Relaxed structures from a DFT study of SiCl adsorbed on Co/Si-terminated CoSi(100) precovered with 10.2 O per nm²

They can include metastable forms and reference structures, such as a clean host or a free molecule. Learned potentials proposed many of the starting structures, and made any amorphous part.

A slab (ClCo48O12Si49), relaxed in rev-vdW-DF2 with the first 48 atoms held:
110
Lattice="12.4992 0 0 -3.1248 9.3744 0 0 0 25" pbc="T T F"
Co 0 2.219 6
Co 6.25 2.219 6
Co 3.125 5.344 6
Co 9.374 5.344 6
Co 0 8.469 6
Co 6.25 8.469 6
Si 0.983 0 6.055
Si 7.232 0 6.055
Si 4.107 3.125 6.055
Si 10.357 3.125 6.055
Si 0.983 6.25 6.055
Si 7.232 6.25 6.055
Si 4.687 0.58 6.874
Si 10.937 0.58 6.874
Co 2.468 1.562 6.929
Co 8.718 1.562 6.929
Si 1.562 3.704 6.874
Si 7.812 3.704 6.874
Co -0.657 4.687 6.929
Co 5.593 4.687 6.929
Si -1.562 6.829 6.874
Si 4.687 6.829 6.874
Co 2.468 7.812 6.929
Co 8.718 7.812 6.929
Co 4.687 2.468 8.21
Co 10.937 2.468 8.21
Co 1.562 5.593 8.21
Co 7.812 5.593 8.21
Co -1.562 8.718 8.21
Co 4.687 8.718 8.21
Si 0.58 1.562 8.264
Si 6.829 1.562 8.264
Si 3.704 4.687 8.264
Si 9.954 4.687 8.264
Si 0.58 7.812 8.264
Si 6.829 7.812 8.264
Co 5.344 0 9.139
Co 11.594 0 9.139
Si 3.125 0.983 9.084
Si 9.374 0.983 9.084
Co 2.219 3.125 9.139
Co 8.469 3.125 9.139
Si 0 4.107 9.084
Si 6.25 4.107 9.084
Co -0.906 6.25 9.139
Co 5.344 6.25 9.139
Si 3.125 7.232 9.084
Si 9.374 7.232 9.084
Co -0.029 2.188 10.364
Co 6.296 2.244 10.421
Co 3.14 5.349 10.367
Co 9.351 5.33 10.389
Si 0.981 6.28 10.428
Co -0.01 8.507 10.407
Si 0.97 0.007 10.544
Si 7.221 0.038 10.537
Si 4.122 3.087 10.465
Si 7.227 6.26 10.469
Co 6.271 8.513 10.483
Si 10.339 3.153 10.617
Co -0.62 4.641 11.239
Si -1.587 6.73 11.239
Si 11.004 0.615 11.296
Co 2.48 1.584 11.309
Si 1.462 3.598 11.323
Co 5.635 4.675 11.3
Si 4.656 6.77 11.299
Si 4.651 0.598 11.385
Si 7.852 3.758 11.381
Co 2.389 7.85 11.352
Co 8.691 7.766 11.37
Co 8.728 1.591 11.483
Co 1.618 5.568 12.425
Si 3.618 4.572 12.52
Co 4.767 2.488 12.61
Co -1.542 8.513 12.608
Co 4.544 8.538 12.587
Co 7.703 5.701 12.732
Co 11.053 2.469 12.762
Si 6.679 7.735 12.837
Si 0.658 7.986 12.888
Si 7.031 1.537 13.043
Co -0.602 6.223 13.217
Co 11.947 0.099 13.318
Si 1.482 1.376 13.289
Si 9.519 6.717 13.422
Si 6.119 3.995 13.501
Co 5.423 0.195 13.636
Si 9.528 1.061 13.573
Co 5.224 6.074 13.576
Si 2.993 7.084 13.645
Co 8.43 3.334 13.677
O 0.414 2.603 13.774
O 0.708 5.23 14.017
O 7.07 8.944 14.083
O -2.7 8.176 14.195
O 1.65 7.863 14.379
O 8.162 1.452 14.502
Si 10.488 3.998 14.461
O 10.471 5.719 14.451
Co 3.908 4.224 14.629
O 2.394 1.229 14.668
Si 3.885 1.942 14.665
Si 7.807 5.062 14.818
O 3.825 6.226 14.84
Si 0.739 3.842 14.902
O 4.99 0.961 15.299
O -0.781 3.817 15.599
O 2.191 3.793 15.563
Cl 7.726 5.857 16.691

A slab (ClCo48O12Si49), relaxed in rev-vdW-DF2 with the first 48 atoms held:
110
Lattice="12.4992 0 0 -3.1248 9.3744 0 0 0 25" pbc="T T F"
Co 0 2.219 6
Co 6.25 2.219 6
Co 3.125 5.344 6
Co 9.374 5.344 6
Co 0 8.469 6
Co 6.25 8.469 6
Si 0.983 0 6.055
Si 7.232 0 6.055
Si 4.107 3.125 6.055
Si 10.357 3.125 6.055
Si 0.983 6.25 6.055
Si 7.232 6.25 6.055
Si 4.687 0.58 6.874
Si 10.937 0.58 6.874
Co 2.468 1.562 6.929
Co 8.718 1.562 6.929
Si 1.562 3.704 6.874
Si 7.812 3.704 6.874
Co -0.657 4.687 6.929
Co 5.593 4.687 6.929
Si -1.562 6.829 6.874
Si 4.687 6.829 6.874
Co 2.468 7.812 6.929
Co 8.718 7.812 6.929
Co 4.687 2.468 8.21
Co 10.937 2.468 8.21
Co 1.562 5.593 8.21
Co 7.812 5.593 8.21
Co -1.562 8.718 8.21
Co 4.687 8.718 8.21
Si 0.58 1.562 8.264
Si 6.829 1.562 8.264
Si 3.704 4.687 8.264
Si 9.954 4.687 8.264
Si 0.58 7.812 8.264
Si 6.829 7.812 8.264
Co 5.344 0 9.139
Co 11.594 0 9.139
Si 3.125 0.983 9.084
Si 9.374 0.983 9.084
Co 2.219 3.125 9.139
Co 8.469 3.125 9.139
Si 0 4.107 9.084
Si 6.25 4.107 9.084
Co -0.906 6.25 9.139
Co 5.344 6.25 9.139
Si 3.125 7.232 9.084
Si 9.374 7.232 9.084
Co -0.013 2.179 10.444
Co 6.306 2.248 10.414
Si 4.134 3.103 10.435
Co 3.133 5.355 10.448
Co 9.388 5.374 10.407
Si 7.242 6.288 10.444
Co 0.001 8.463 10.425
Co 6.275 8.499 10.412
Si 7.217 0.022 10.482
Si 0.979 6.263 10.499
Si -2.125 9.34 10.485
Si 10.326 3.169 10.582
Co -0.627 4.64 11.224
Si 10.939 0.607 11.274
Co 2.539 1.533 11.265
Si 1.542 3.631 11.286
Co 5.581 4.708 11.292
Si -1.525 6.763 11.302
Si 4.706 6.809 11.262
Si 4.689 0.514 11.379
Co 8.678 1.588 11.393
Si 7.88 3.769 11.357
Co 8.717 7.818 11.353
Co 2.391 7.787 11.495
Co 4.748 2.438 12.526
Co 1.513 5.41 12.533
Co 4.676 8.616 12.518
Si 0.761 1.626 12.642
Co 7.785 5.721 12.593
Co 10.74 2.397 12.717
Si 3.672 4.571 12.72
Co -1.65 8.625 12.664
Si 6.964 1.641 12.897
Si 6.793 7.85 12.858
Co 11.753 0.09 13.346
Co -0.604 6.2 13.302
Si 0.799 7.862 13.265
Si 6.132 3.953 13.35
Si 9.497 6.758 13.425
Si 9.267 0.943 13.577
Co 2.409 2.957 13.614
Co 5.584 6.141 13.616
Si 3.296 7.264 13.601
Co 5.631 0.167 13.671
Co 8.294 3.429 13.704
O -0.222 2.333 13.892
O -0.217 9.079 13.95
O 0.546 4.981 14.085
O 3.758 5.702 14.109
Si 3.599 1.268 14.171
O 9.682 8.213 14.219
O 6.989 8.999 14.272
O 7.992 1.576 14.484
O 10.413 5.761 14.467
Si 10.165 4.077 14.581
O 1.967 7.678 14.559
Si 7.406 5.278 14.752
Si 0.311 3.571 14.942
O 4.838 0.992 15.171
O 1.732 3.072 15.444
O -1.14 3.764 15.708
Cl 7.831 6.015 16.625

A slab (ClCo48O12Si49), relaxed in rev-vdW-DF2 with the first 48 atoms held:
110
Lattice="12.4992 0 0 -3.1248 9.3744 0 0 0 25" pbc="T T F"
Co 0 2.219 6
Co 6.25 2.219 6
Co 3.125 5.344 6
Co 9.374 5.344 6
Co 0 8.469 6
Co 6.25 8.469 6
Si 0.983 0 6.055
Si 7.232 0 6.055
Si 4.107 3.125 6.055
Si 10.357 3.125 6.055
Si 0.983 6.25 6.055
Si 7.232 6.25 6.055
Si 4.687 0.58 6.874
Si 10.937 0.58 6.874
Co 2.468 1.562 6.929
Co 8.718 1.562 6.929
Si 1.562 3.704 6.874
Si 7.812 3.704 6.874
Co -0.657 4.687 6.929
Co 5.593 4.687 6.929
Si -1.562 6.829 6.874
Si 4.687 6.829 6.874
Co 2.468 7.812 6.929
Co 8.718 7.812 6.929
Co 4.687 2.468 8.21
Co 10.937 2.468 8.21
Co 1.562 5.593 8.21
Co 7.812 5.593 8.21
Co -1.562 8.718 8.21
Co 4.687 8.718 8.21
Si 0.58 1.562 8.264
Si 6.829 1.562 8.264
Si 3.704 4.687 8.264
Si 9.954 4.687 8.264
Si 0.58 7.812 8.264
Si 6.829 7.812 8.264
Co 5.344 0 9.139
Co 11.594 0 9.139
Si 3.125 0.983 9.084
Si 9.374 0.983 9.084
Co 2.219 3.125 9.139
Co 8.469 3.125 9.139
Si 0 4.107 9.084
Si 6.25 4.107 9.084
Co -0.906 6.25 9.139
Co 5.344 6.25 9.139
Si 3.125 7.232 9.084
Si 9.374 7.232 9.084
Co 0.023 2.201 10.37
Co 6.309 2.267 10.426
Si 4.13 3.12 10.441
Co 3.133 5.368 10.445
Co 9.388 5.364 10.399
Co -0.002 8.472 10.421
Co 6.266 8.488 10.425
Si 7.206 0.033 10.498
Si 10.341 3.161 10.497
Si 0.969 6.269 10.511
Si 7.248 6.263 10.452
Si -2.122 9.349 10.488
Si 10.958 0.576 11.249
Co 2.537 1.534 11.253
Si 1.55 3.657 11.303
Co -0.618 4.628 11.262
Co 5.586 4.705 11.303
Si -1.538 6.749 11.322
Si 4.698 6.805 11.269
Co 8.714 7.815 11.347
Si 4.689 0.542 11.393
Co 8.691 1.562 11.398
Si 7.923 3.747 11.412
Co 2.358 7.812 11.48
Co 10.933 2.374 12.533
Co 4.726 2.486 12.534
Co 1.554 5.484 12.548
Co 4.636 8.6 12.524
Si 0.676 1.66 12.591
Co 7.819 5.734 12.616
Co -1.642 8.623 12.64
Si 3.658 4.588 12.795
Si 6.776 7.833 12.786
Si 7.065 1.668 12.986
Co -0.578 6.225 13.333
Si 0.767 7.918 13.305
Co 11.827 0.163 13.381
Si 6.165 3.958 13.351
Co 2.254 2.946 13.511
Si 9.524 6.774 13.482
Si 9.466 1.116 13.564
O -0.975 3.891 13.6
Co 5.579 6.143 13.593
Si 3.228 7.233 13.571
Co 5.631 0.246 13.669
Co 8.316 3.51 13.848
O -0.24 9.149 13.953
Si 3.556 1.338 14.146
O 6.968 9.002 14.129
O 3.789 5.735 14.188
O 9.683 8.266 14.205
O 0.815 5.425 14.377
O 8.15 1.598 14.506
O 10.399 5.926 14.645
O 1.995 7.835 14.56
Si 10.226 4.232 14.774
Si 7.364 5.344 14.784
Si 0.197 3.987 14.912
O 4.797 1.101 15.152
O 1.331 2.904 15.157
O -1.094 3.978 15.961
Cl 7.721 6.119 16.652

A slab (ClCo48O12Si49), relaxed in rev-vdW-DF2 with the first 48 atoms held:
110
Lattice="12.4992 0 0 -3.1248 9.3744 0 0 0 25" pbc="T T F"
Co 0 2.219 6
Co 6.25 2.219 6
Co 3.125 5.344 6
Co 9.374 5.344 6
Co 0 8.469 6
Co 6.25 8.469 6
Si 0.983 0 6.055
Si 7.232 0 6.055
Si 4.107 3.125 6.055
Si 10.357 3.125 6.055
Si 0.983 6.25 6.055
Si 7.232 6.25 6.055
Si 4.687 0.58 6.874
Si 10.937 0.58 6.874
Co 2.468 1.562 6.929
Co 8.718 1.562 6.929
Si 1.562 3.704 6.874
Si 7.812 3.704 6.874
Co -0.657 4.687 6.929
Co 5.593 4.687 6.929
Si -1.562 6.829 6.874
Si 4.687 6.829 6.874
Co 2.468 7.812 6.929
Co 8.718 7.812 6.929
Co 4.687 2.468 8.21
Co 10.937 2.468 8.21
Co 1.562 5.593 8.21
Co 7.812 5.593 8.21
Co -1.562 8.718 8.21
Co 4.687 8.718 8.21
Si 0.58 1.562 8.264
Si 6.829 1.562 8.264
Si 3.704 4.687 8.264
Si 9.954 4.687 8.264
Si 0.58 7.812 8.264
Si 6.829 7.812 8.264
Co 5.344 0 9.139
Co 11.594 0 9.139
Si 3.125 0.983 9.084
Si 9.374 0.983 9.084
Co 2.219 3.125 9.139
Co 8.469 3.125 9.139
Si 0 4.107 9.084
Si 6.25 4.107 9.084
Co -0.906 6.25 9.139
Co 5.344 6.25 9.139
Si 3.125 7.232 9.084
Si 9.374 7.232 9.084
Co -0.006 2.194 10.446
Co 6.309 2.236 10.403
Si 4.129 3.102 10.436
Co 3.12 5.343 10.409
Co 9.389 5.363 10.406
Si 7.241 6.268 10.43
Co -0.014 8.463 10.429
Co 6.266 8.493 10.436
Si 7.218 0.021 10.481
Si 0.978 6.252 10.532
Si -2.129 9.346 10.479
Si 10.338 3.183 10.585
Co -0.586 4.654 11.246
Si 10.945 0.613 11.265
Co 2.521 1.55 11.276
Si 1.557 3.673 11.317
Co 5.612 4.682 11.264
Si -1.543 6.763 11.292
Si 4.654 6.77 11.291
Co 8.715 7.803 11.337
Si 4.682 0.497 11.362
Co 8.689 1.594 11.402
Si 7.874 3.762 11.357
Co 2.366 7.785 11.486
Co 4.749 2.39 12.494
Co 4.587 8.598 12.495
Si 0.739 1.624 12.638
Co 1.644 5.49 12.635
Co 7.745 5.711 12.604
Co 10.775 2.425 12.729
Si 3.749 4.624 12.674
Si 6.736 7.769 12.727
Co -1.692 8.623 12.662
Si 6.953 1.588 12.892
Si 0.693 7.94 13.223
Co 11.716 0.08 13.331
Co -0.613 6.209 13.283
Si 6.088 3.905 13.367
Si 9.457 6.742 13.421
Si 9.306 0.994 13.544
Co 2.442 3.051 13.578
Co 5.426 6.024 13.551
Co 5.571 0.131 13.664
Co 8.28 3.404 13.694
Si 3.114 7.074 13.72
O -0.155 2.414 13.879
O -0.306 9.151 13.953
O 0.563 5.072 14.125
O 6.86 8.901 14.115
Si 3.553 1.316 14.159
O 9.618 8.197 14.212
O 10.398 5.754 14.441
O 7.988 1.51 14.462
O 1.805 7.774 14.548
Si 10.175 4.062 14.562
Si 7.384 5.231 14.739
O 4.265 6.748 14.823
Si 0.351 3.642 14.949
O 4.797 1.027 15.143
O 1.785 3.163 15.435
O -1.12 3.79 15.694
Cl 7.693 6.001 16.608

A slab (Co48O12Si48, net moment 1.1 μB), relaxed in rev-vdW-DF2 with the first 48 atoms held:
108
Lattice="12.4992 0 0 -3.1248 9.3744 0 0 0 25" pbc="T T F"
Co 0 2.219 6
Co 6.25 2.219 6
Co 3.125 5.344 6
Co 9.374 5.344 6
Co 0 8.469 6
Co 6.25 8.469 6
Si 0.983 0 6.055
Si 7.232 0 6.055
Si 4.107 3.125 6.055
Si 10.357 3.125 6.055
Si 0.983 6.25 6.055
Si 7.232 6.25 6.055
Si 4.687 0.58 6.874
Si 10.937 0.58 6.874
Co 2.468 1.562 6.929
Co 8.718 1.562 6.929
Si 1.562 3.704 6.874
Si 7.812 3.704 6.874
Co -0.657 4.687 6.929
Co 5.593 4.687 6.929
Si -1.562 6.829 6.874
Si 4.687 6.829 6.874
Co 2.468 7.812 6.929
Co 8.718 7.812 6.929
Co 4.687 2.468 8.21
Co 10.937 2.468 8.21
Co 1.562 5.593 8.21
Co 7.812 5.593 8.21
Co -1.562 8.718 8.21
Co 4.687 8.718 8.21
Si 0.58 1.562 8.264
Si 6.829 1.562 8.264
Si 3.704 4.687 8.264
Si 9.954 4.687 8.264
Si 0.58 7.812 8.264
Si 6.829 7.812 8.264
Co 5.344 0 9.139
Co 11.594 0 9.139
Si 3.125 0.983 9.084
Si 9.374 0.983 9.084
Co 2.219 3.125 9.139
Co 8.469 3.125 9.139
Si 0 4.107 9.084
Si 6.25 4.107 9.084
Co -0.906 6.25 9.139
Co 5.344 6.25 9.139
Si 3.125 7.232 9.084
Si 9.374 7.232 9.084
Co 0.009 2.216 10.386
Co 6.295 2.241 10.402
Co 3.144 5.37 10.439
Co 9.395 5.376 10.384
Si 7.243 6.273 10.448
Co -0.003 8.476 10.428
Co 6.267 8.492 10.43
Si 7.204 0.016 10.5
Si 4.136 3.111 10.469
Si 10.329 3.173 10.51
Si 0.975 6.272 10.518
Si -2.12 9.351 10.491
Si 10.963 0.566 11.249
Co 2.55 1.536 11.254
Si 1.572 3.664 11.308
Si 7.864 3.765 11.291
Co -0.612 4.636 11.331
Co 5.599 4.675 11.299
Si -1.558 6.762 11.324
Si 4.703 6.792 11.292
Si 4.691 0.569 11.402
Co 8.693 1.563 11.384
Co 8.717 7.814 11.359
Co 2.359 7.826 11.476
Co 10.874 2.346 12.549
Co 4.633 8.618 12.532
Si 0.681 1.643 12.587
Co 4.82 2.521 12.59
Co 1.583 5.502 12.556
Co 7.782 5.689 12.553
Co -1.653 8.608 12.649
Si 3.705 4.569 12.839
Si 6.797 7.8 12.814
Si 7.006 1.662 12.952
Co -0.593 6.234 13.325
Si 0.776 7.92 13.298
Co 11.833 0.152 13.39
Co 8.551 3.274 13.408
O -0.915 3.939 13.432
Co 5.486 6.167 13.429
Si 9.404 1.006 13.542
Co 2.268 2.939 13.497
Si 6.402 4.103 13.46
Si 9.413 6.749 13.53
Si 3.222 7.177 13.558
Co 5.602 0.225 13.665
O -0.247 9.14 13.945
Si 3.559 1.332 14.143
O 3.787 5.694 14.241
O 9.682 8.234 14.227
O 6.989 8.961 14.168
O 0.796 5.442 14.404
O 8.074 1.482 14.454
Si 10.193 4.168 14.598
O 10.321 5.862 14.625
O 2.015 7.828 14.553
Si 0.19 3.973 14.837
O 1.322 2.896 15.125
O 4.778 1.058 15.167
O -1.158 3.851 15.796
